Relaxed structures from a DFT study of the aqueous cleavage of the Si-Si bond of Si(SiH3)2(OH)-SiH3 (a cluster model of silicon) by HF2⁻; 1 further explicit water

They can include metastable forms and fragments. Learned potentials proposed many of the starting structures.

The reactants' complex (2 F, 13 H, 2 O and 4 Si atoms, charge -1, singlet), relaxed in B3LYP-D4 in a continuum of water:
21
pbc="F F F"
O -0.246 1.172 0.621
Si 0.375 0.267 -0.64
Si -0.006 -2.034 -0.309
Si -0.587 0.89 -2.697
Si 2.687 0.666 -0.693
F -2.458 -0.62 3.055
F -2.705 0.701 1.195
O 0.251 0.028 3.205
H -2.599 -0.002 2.173
H -1.46 -2.315 -0.159
H 0.498 -2.794 -1.486
H 0.691 -2.535 0.905
H 0.008 0.081 -3.795
H -2.057 0.659 -2.689
H -0.345 2.329 -2.988
H 2.981 2.1 -0.959
H 3.3 -0.15 -1.775
H 3.317 0.29 0.601
H -1.222 1.048 0.813
H 0.256 0.496 2.346
H -0.677 -0.276 3.277

The products' complex (2 F, 13 H, 2 O and 4 Si atoms, charge -1, singlet), relaxed in B3LYP-D4 in a continuum of water:
21
pbc="F F F"
O -1.423 -2.642 -1.618
Si -0.491 -1.465 -0.84
Si -0.362 -1.565 1.514
Si 0.291 0.325 -2.162
Si 2.195 1.577 1.19
F 0.934 -2.424 -1.073
F -2.022 -0.459 -0.598
O -2.279 1.945 0.625
H -2.359 -2.4 -1.667
H -1.567 -2.253 2.068
H -0.339 -0.21 2.137
H 0.828 -2.294 2.041
H 1.676 0.156 -2.69
H -0.599 0.512 -3.347
H 0.274 1.622 -1.427
H 2.744 1.351 2.55
H 3.113 2.458 0.426
H 2.072 0.276 0.491
H -2.164 1.075 0.185
H -1.385 2.193 0.902
H 0.864 2.22 1.294

An intermediate (2 F, 13 H, 2 O and 4 Si atoms, charge -1, singlet), relaxed in B3LYP-D4 in a continuum of water:
21
pbc="F F F"
O -1.621 1.261 -0.308
Si -0.33 -0.04 0.001
Si 1.117 1.486 1.042
Si -0.033 -0.526 -2.278
Si -1.667 -1.466 1.301
F 1.055 -1.305 0.363
F -2.534 2.485 1.544
O 3.496 -1.298 -0.731
H -2.364 0.972 -0.859
H 1.395 1.077 2.448
H 0.622 2.891 1.08
H 2.431 1.503 0.336
H 0.242 -1.969 -2.521
H 1.122 0.235 -2.837
H -1.224 -0.154 -3.096
H -1.153 -1.548 2.699
H -3.094 -1.043 1.387
H -1.655 -2.856 0.761
H -2.146 1.958 0.745
H 2.6 -1.3 -0.32
H 3.74 -0.361 -0.76

An intermediate (2 F, 13 H, 2 O and 4 Si atoms, charge -1, singlet), relaxed in B3LYP-D4 in a continuum of water:
21
pbc="F F F"
O 0.333 0.379 0.398
Si -0.757 0.256 -0.818
Si -2.393 -1.383 -0.365
Si 0.402 -0.012 -2.847
Si -0.83 -0.61 3.137
F 3.192 2.991 -1.146
F -1.572 1.683 -0.932
O 2.935 0.887 0.079
H 3.351 0.933 0.954
H -3.29 -0.987 0.751
H -1.737 -2.674 -0.033
H -3.227 -1.584 -1.583
H 1.161 -1.291 -2.81
H -0.549 -0.057 -3.988
H 1.356 1.108 -3.06
H -1.321 -2.046 3.215
H -0.011 -0.574 4.418
H -2.083 0.088 3.642
H -0.015 0.059 1.374
H 3.083 2.14 -0.632
H 1.971 0.693 0.247
